Relaxed structures: Pm-3m CsPbF3(110) on I-42d CuInS2(101)

3 cells of CsPbF3(110) on 3 of CuInS2(101), with [1-10] along [11-1]; the film is strained by +4.7% and −0.2% in the plane and −1.0% along its normal. The learned potential PET-MAD placed the film on the substrate, for up to three pairs of terminations. DFT then relaxed up to 6 Å on each side of the interface, with the rest of the substrate held and the rest of the film rigid, and the same atoms of each slab alone.

The interface (18 Cs, 30 Cu, 54 F, 30 In, 18 Pb and 60 S atoms), relaxed in r2SCAN+rVV10:
210
Lattice="-2.7485 6.1944 0 -13.7427 -6.1944 0 0 0 57.6" pbc="T T F"
S -12.278 -4.136 7.061
S -9.529 2.058 7.061
S -4.032 2.058 7.061
Cu -13.749 -5.532 7.697
Cu -11 0.662 7.697
Cu -5.503 0.662 7.697
Cu -13.433 -2.775 8.349
Cu -7.936 -2.775 8.349
Cu -5.187 3.42 8.349
S -12.501 -0.626 8.528
S -7.004 -0.626 8.528
S -1.507 -0.626 8.528
In -11.098 -4.754 9.109
In -8.35 1.441 9.109
In -2.853 1.441 9.109
S -15.016 -2.957 9.892
S -9.519 -2.957 9.892
S -6.77 3.237 9.892
In -10.993 -1.04 10.477
In -5.496 -1.04 10.477
In -2.747 5.154 10.477
S -12.349 -5.336 11.216
S -9.6 0.859 11.216
S -4.103 0.859 11.216
Cu -13.73 -3.565 11.699
Cu -8.233 -3.566 11.699
Cu -5.484 2.629 11.699
S -12.528 -1.709 12.31
S -7.031 -1.709 12.31
S -4.282 4.486 12.31
Cu -13.743 0.145 12.926
Cu -8.246 0.145 12.926
Cu -2.749 0.145 12.926
S -9.62 -4.267 13.399
S -6.871 1.927 13.399
S -1.374 1.927 13.399
In -10.994 -2.343 14.158
In -5.497 -2.343 14.158
In -2.749 3.852 14.158
S -14.957 -0.489 14.774
S -9.46 -0.489 14.774
S -3.963 -0.489 14.774
In -13.743 -4.83 15.389
In -10.994 1.364 15.389
In -5.497 1.364 15.389
S -12.368 -2.906 16.148
S -6.871 -2.906 16.148
S -4.123 3.289 16.148
Cu -13.743 -1.123 16.621
Cu -8.246 -1.123 16.621
Cu -2.748 -1.123 16.621
S -12.528 0.73 17.237
S -7.031 0.73 17.237
S -1.534 0.73 17.237
Cu -10.994 -3.611 17.853
Cu -8.246 2.584 17.853
Cu -2.749 2.584 17.853
S -15.117 -1.828 18.325
S -9.62 -1.828 18.325
S -4.123 -1.828 18.325
In -13.743 -6.098 19.084
In -10.994 0.097 19.084
In -5.497 0.096 19.084
S -12.209 -4.244 19.7
S -9.46 1.95 19.7
S -3.963 1.95 19.7
In -13.743 -2.391 20.316
In -8.246 -2.391 20.316
In -5.497 3.803 20.316
S -12.368 -0.467 21.075
S -6.871 -0.467 21.075
S -1.374 -0.467 21.075
Cu -10.994 -4.878 21.547
Cu -8.246 1.316 21.547
Cu -2.749 1.316 21.547
S -9.78 -3.025 22.163
S -7.031 3.17 22.163
S -1.534 3.17 22.163
Cu -10.994 -1.171 22.779
Cu -5.497 -1.171 22.779
Cu -2.749 5.023 22.779
S -15.117 0.611 23.252
S -9.62 0.611 23.252
S -4.123 0.611 23.252
In -13.743 -3.659 24.01
In -8.246 -3.659 24.01
In -5.497 2.536 24.01
S -12.209 -1.805 24.626
S -6.712 -1.805 24.626
S -3.963 4.389 24.626
In -13.743 0.048 25.242
In -8.246 0.048 25.242
In -2.749 0.048 25.242
S -9.62 -4.229 26.013
S -6.877 1.968 26.003
S -1.367 1.969 26.007
Cu -5.522 -2.456 26.487
Cu -10.977 -2.432 26.471
Cu -2.731 3.781 26.488
S -15.268 -0.553 27.105
S -9.78 -0.569 27.094
S -4.274 -0.607 27.07
Cu -5.616 1.142 27.742
Cu -13.796 -4.913 27.789
Cu -11.044 1.243 27.772
S -4.2 2.967 28.069
S -12.425 -3.082 28.154
S -9.674 3.064 28.176
In -2.713 -1.221 28.898
In -8.242 -1.159 28.971
In -13.671 -1.054 28.961
In -2.286 2.591 29.489
S -1.109 0.505 29.674
S -6.701 0.62 29.68
S -12.169 0.711 29.711
In -10.916 -3.571 30.028
In -8.123 2.588 30.03
S -15.062 -1.869 30.83
S -4.006 -1.78 30.829
S -9.643 -1.696 30.899
F -11.908 -4.024 31.815
F -9.17 2.216 31.815
Pb -12.807 -1.996 33.248
Pb -8.413 0.154 33.211
Cs -0.069 0.125 33.291
Cs -9.156 -4.117 33.466
Pb -3.811 2.018 33.526
F -2.891 -0.059 33.654
F -10.5 -0.491 33.777
F -14.517 -3.245 33.946
Cs -4.871 -2.114 33.871
F -5.924 1.311 33.859
F -7.753 -1.417 34.767
F -4.049 3.983 34.846
F -11.715 -3.146 34.855
F -13.529 -0.432 34.851
F -8.896 1.549 34.956
F -3.554 1.437 35.636
Pb -2.553 -0.755 36.421
Pb -11.746 -5.012 36.518
Pb -7.228 -2.997 36.595
Cs -10.794 -0.862 36.66
Cs -1.704 3.391 36.729
F -9.632 -4.213 36.845
F -5.171 -2.05 36.848
F -0.528 0.179 36.752
Cs -6.253 1.207 36.796
F -12.42 -3.458 38.19
F -7.839 -1.394 38.19
F -13.794 -0.361 38.19
F -3.258 0.671 38.19
F -9.213 1.703 38.19
F -4.632 3.768 38.19
Cs -9.442 -3.975 39.871
Pb -13.107 -1.91 39.871
Cs -4.861 -1.91 39.871
F -10.816 -0.877 39.871
Pb -8.526 0.155 39.871
Cs -0.28 0.155 39.871
F -6.235 1.187 39.871
Pb -3.945 2.22 39.871
F -1.655 3.252 39.871
F -12.42 -3.458 41.552
F -7.839 -1.394 41.552
F -13.794 -0.361 41.552
F -3.258 0.671 41.552
F -9.213 1.703 41.552
F -4.632 3.768 41.552
Pb -11.732 -5.007 43.233
F -9.442 -3.975 43.233
Pb -7.152 -2.942 43.233
F -4.861 -1.91 43.233
Cs -10.816 -0.877 43.233
Pb -2.571 -0.877 43.233
F -0.28 0.155 43.233
Cs -6.235 1.187 43.233
Cs -1.655 3.252 43.233
F -12.42 -3.458 44.914
F -7.839 -1.394 44.914
F -13.794 -0.361 44.914
F -3.258 0.671 44.914
F -9.213 1.703 44.914
F -4.632 3.768 44.914
Cs -9.422 -3.985 46.493
Cs -4.841 -1.921 46.493
F -11.044 -1.085 46.45
Cs -0.26 0.144 46.493
F -6.464 0.98 46.45
F -1.883 3.045 46.45
Pb -13.168 -1.972 46.592
Pb -8.587 0.092 46.592
Pb -4.006 2.157 46.592
F -13.752 0.073 47.935
F -9.171 2.138 47.935
F -4.59 4.202 47.935
F -12.303 -3.51 48.245
F -7.722 -1.445 48.245
F -3.141 0.619 48.245
F -16.388 -0.054 49.523
F -11.807 2.011 49.523
F -7.226 4.075 49.523
Cs -10.746 -1.098 49.628
Cs -6.165 0.966 49.628
Cs -1.584 3.031 49.628
Pb -14.336 0.928 49.88
Pb -9.755 2.992 49.88
Pb -5.174 5.057 49.88
F -13.519 -1.068 50.505
F -8.938 0.997 50.505
F -4.358 3.062 50.505

The strained slab of Pm-3m CsPbF3(110) alone (18 Cs, 54 F and 18 Pb atoms), relaxed in r2SCAN+rVV10:
90
Lattice="-2.7485 6.1944 0 -13.7427 -6.1944 0 0 0 32" pbc="T T F"
F -12.227 -4.173 7.097
F -7.646 -2.108 7.097
F -3.065 -0.044 7.097
Pb -13.09 -2.191 7.688
Pb -8.509 -0.126 7.688
Pb -3.928 1.938 7.688
Cs -9.436 -4.178 7.931
Cs -4.855 -2.113 7.931
Cs -0.274 -0.048 7.931
F -10.532 -1.16 8.023
F -5.95 0.905 8.023
F -1.369 2.97 8.023
F -13.982 -0.523 9.283
F -9.401 1.542 9.283
F -4.82 3.607 9.283
F -12.557 -3.015 9.649
F -7.976 -0.95 9.649
F -3.395 1.114 9.649
Pb -11.679 -4.998 10.951
Pb -7.098 -2.933 10.951
Cs -10.762 -0.854 11.048
Pb -2.517 -0.868 10.951
Cs -6.181 1.211 11.048
Cs -1.6 3.276 11.048
F -13.779 -5.918 11.111
F -9.2 -3.854 11.111
F -4.616 -1.788 11.111
F -12.419 -3.455 12.615
F -7.838 -1.39 12.615
F -13.793 -0.357 12.615
F -3.257 0.675 12.615
F -9.212 1.708 12.615
F -4.631 3.772 12.615
Cs -9.441 -3.971 14.296
Pb -13.106 -1.906 14.296
Cs -4.86 -1.906 14.296
F -10.816 -0.874 14.296
Pb -8.525 0.159 14.296
Cs -0.279 0.159 14.296
F -6.235 1.191 14.296
Pb -3.944 2.224 14.296
F -1.654 3.256 14.296
F -12.419 -3.455 15.977
F -7.838 -1.39 15.977
F -13.793 -0.357 15.977
F -3.257 0.675 15.977
F -9.212 1.708 15.977
F -4.631 3.772 15.977
Pb -11.732 -5.003 17.658
F -9.441 -3.971 17.658
Pb -7.151 -2.938 17.658
F -4.86 -1.906 17.658
Cs -10.816 -0.874 17.658
Pb -2.57 -0.874 17.658
F -0.279 0.159 17.658
Cs -6.235 1.191 17.658
Cs -1.654 3.256 17.658
F -12.419 -3.455 19.339
F -7.838 -1.39 19.339
F -13.793 -0.357 19.339
F -3.257 0.675 19.339
F -9.212 1.708 19.339
F -4.631 3.772 19.339
Cs -9.421 -3.981 20.919
Cs -4.84 -1.916 20.919
F -11.044 -1.081 20.876
Cs -0.26 0.148 20.919
F -6.463 0.984 20.876
F -1.882 3.049 20.876
Pb -13.167 -1.968 21.017
Pb -8.586 0.096 21.017
Pb -4.005 2.161 21.017
F -13.751 0.077 22.36
F -9.17 2.142 22.36
F -4.589 4.206 22.36
F -12.302 -3.506 22.67
F -7.721 -1.441 22.67
F -3.141 0.623 22.67
F -16.387 -0.05 23.949
F -11.806 2.015 23.949
F -7.225 4.079 23.949
Cs -10.745 -1.095 24.053
Cs -6.164 0.97 24.053
Cs -1.583 3.035 24.053
Pb -14.335 0.932 24.306
Pb -9.754 2.996 24.306
Pb -5.173 5.061 24.306
F -13.518 -1.063 24.93
F -8.938 1.001 24.93
F -4.357 3.066 24.93

The interface (18 Cs, 30 Cu, 54 F, 30 In, 18 Pb and 60 S atoms), relaxed in r2SCAN+rVV10:
210
Lattice="-2.7485 6.1944 0 -13.7427 -6.1944 0 0 0 57.6" pbc="T T F"
S -12.39 -0.529 7.044
S -6.893 -0.529 7.044
S -1.396 -0.528 7.044
S -14.881 -2.906 8.245
S -9.383 -2.906 8.245
S -6.635 3.288 8.245
In -13.353 1.217 8.328
In -7.856 1.217 8.328
In -2.358 1.217 8.328
In -10.977 -1.175 8.909
In -5.48 -1.175 8.909
In -2.731 5.019 8.909
S -12.477 -5.368 9.826
S -9.729 0.827 9.826
S -4.232 0.827 9.826
Cu -13.845 -3.522 10.184
Cu -8.348 -3.522 10.184
Cu -5.6 2.672 10.184
S -12.506 -1.733 10.828
S -7.009 -1.733 10.828
S -4.26 4.461 10.828
Cu -13.725 0.115 11.43
Cu -8.227 0.115 11.43
Cu -2.73 0.115 11.43
S -9.634 -4.272 11.94
S -6.885 1.922 11.94
S -1.388 1.922 11.94
In -10.994 -2.343 12.688
In -5.497 -2.343 12.688
In -2.749 3.852 12.688
S -14.957 -0.489 13.304
S -9.46 -0.489 13.304
S -3.963 -0.489 13.304
In -13.743 -4.83 13.919
In -10.994 1.364 13.919
In -5.497 1.364 13.919
S -12.368 -2.906 14.678
S -6.871 -2.906 14.678
S -4.123 3.289 14.678
Cu -13.743 -1.123 15.151
Cu -8.246 -1.123 15.151
Cu -2.748 -1.123 15.151
S -12.528 0.73 15.767
S -7.031 0.73 15.767
S -1.534 0.73 15.767
Cu -10.994 -3.611 16.383
Cu -8.246 2.584 16.383
Cu -2.749 2.584 16.383
S -15.117 -1.828 16.855
S -9.62 -1.828 16.855
S -4.123 -1.828 16.855
In -13.743 -6.098 17.614
In -10.994 0.097 17.614
In -5.497 0.096 17.614
S -12.209 -4.244 18.23
S -9.46 1.95 18.23
S -3.963 1.95 18.23
In -13.743 -2.391 18.846
In -8.246 -2.391 18.846
In -5.497 3.803 18.846
S -12.368 -0.467 19.605
S -6.871 -0.467 19.605
S -1.374 -0.467 19.605
Cu -10.994 -4.878 20.077
Cu -8.246 1.316 20.077
Cu -2.749 1.316 20.077
S -9.78 -3.025 20.693
S -7.031 3.17 20.693
S -1.534 3.17 20.693
Cu -10.994 -1.171 21.309
Cu -5.497 -1.171 21.309
Cu -2.749 5.023 21.309
S -15.117 0.611 21.782
S -9.62 0.611 21.782
S -4.123 0.611 21.782
In -13.743 -3.659 22.541
In -8.246 -3.659 22.541
In -5.497 2.536 22.541
S -12.209 -1.805 23.156
S -6.712 -1.805 23.156
S -3.963 4.389 23.156
In -13.743 0.048 23.772
In -8.246 0.048 23.772
In -2.749 0.048 23.772
S -9.62 -4.222 24.531
S -6.871 1.973 24.531
S -1.374 1.973 24.531
Cu -10.994 -2.439 25.004
Cu -5.497 -2.439 25.004
Cu -2.749 3.755 25.004
S -15.277 -0.586 25.619
S -9.78 -0.586 25.619
S -4.282 -0.586 25.619
Cu -13.761 -4.946 26.235
Cu -10.923 1.315 26.174
Cu -5.562 1.23 26.3
S -12.403 -3.149 26.656
S -4.127 3.01 26.686
S -9.603 3.093 26.742
In -13.7 -1.202 27.444
In -8.216 -1.157 27.474
In -5.556 4.878 27.472
S -1.255 0.544 28.043
S -12.227 0.722 27.954
S -6.74 0.715 28.238
In -11.044 -3.658 28.665
In -2.752 2.441 28.677
In -8.437 2.482 28.872
S -15.032 -1.874 29.447
S -9.785 -1.607 29.352
Cu -13.361 -6.011 29.459
S -4.317 -1.645 29.469
Cu -10.734 0.446 29.565
Cu -5.353 0.421 30.016
Cu -5.527 3.286 30.234
Cu -13.8 -3.34 30.5
S -12.067 -4.655 30.607
Cu -8.675 -2.856 30.771
S -3.923 2.011 30.76
S -9.774 1.942 30.869
F -5.79 -0.071 32.089
F -14.595 -4.03 32.358
F -9.736 -2.235 32.469
Pb -10.843 -0.209 33.234
Pb -6.48 1.868 33.218
Pb -1.902 4.013 33.239
Cs -2.747 0.061 33.384
Cs -7.132 -2.082 33.693
F -13.599 -1.397 33.726
Cs -11.838 -4.013 33.784
F -8.814 0.512 33.826
F -4.419 2.613 33.807
F -6.075 0.523 34.949
F -11.645 1.383 34.882
F -1.582 2.703 35.027
F -7.213 3.375 35.023
F -2.781 5.508 34.96
F -10.71 -1.462 35.1
Pb -14.114 -5.112 36.553
Pb -9.452 -3.045 36.564
Pb -4.88 -0.982 36.567
Cs -13.231 -0.946 36.654
Cs -8.601 1.077 36.696
Cs -4.084 3.162 36.654
F -11.478 -4.037 36.84
F -2.403 0.151 36.832
F -6.94 -1.921 36.858
F -14.794 -3.556 38.208
F -10.214 -1.491 38.208
F -16.169 -0.459 38.208
F -5.633 0.573 38.208
F -11.588 1.606 38.208
F -7.007 3.671 38.208
Cs -11.817 -4.072 39.889
Pb -15.482 -2.008 39.889
Cs -7.236 -2.008 39.889
F -13.191 -0.975 39.889
Pb -10.901 0.057 39.889
Cs -2.655 0.057 39.889
F -8.61 1.09 39.889
Pb -6.32 2.122 39.889
F -4.029 3.154 39.889
F -14.794 -3.556 41.57
F -10.214 -1.491 41.57
F -16.169 -0.459 41.57
F -5.633 0.573 41.57
F -11.588 1.606 41.57
F -7.007 3.671 41.57
Pb -14.107 -5.105 43.251
F -11.817 -4.072 43.251
Pb -9.527 -3.04 43.251
F -7.236 -2.008 43.251
Cs -13.191 -0.975 43.251
Pb -4.946 -0.975 43.251
F -2.655 0.057 43.251
Cs -8.61 1.09 43.251
Cs -4.029 3.154 43.251
F -14.794 -3.556 44.932
F -10.214 -1.491 44.932
F -16.169 -0.459 44.932
F -5.633 0.573 44.932
F -11.588 1.606 44.932
F -7.007 3.671 44.932
Cs -11.797 -4.083 46.512
Cs -7.216 -2.018 46.512
F -13.419 -1.182 46.469
Cs -2.635 0.047 46.512
F -8.839 0.882 46.469
F -4.258 2.947 46.469
Pb -15.543 -2.07 46.611
Pb -10.962 -0.005 46.611
Pb -6.381 2.059 46.611
F -16.127 -0.025 47.953
F -11.546 2.04 47.953
F -6.965 4.105 47.953
F -14.678 -3.608 48.263
F -10.097 -1.543 48.263
F -5.516 0.522 48.263
F -11.433 -4.281 49.542
F -6.852 -2.217 49.542
F -2.271 -0.152 49.542
Cs -13.121 -1.196 49.646
Cs -8.54 0.869 49.646
Cs -3.959 2.933 49.646
Pb -13.962 -5.364 49.899
Pb -9.381 -3.3 49.899
Pb -4.8 -1.235 49.899
F -15.894 -1.165 50.523
F -11.313 0.9 50.523
F -6.732 2.964 50.523
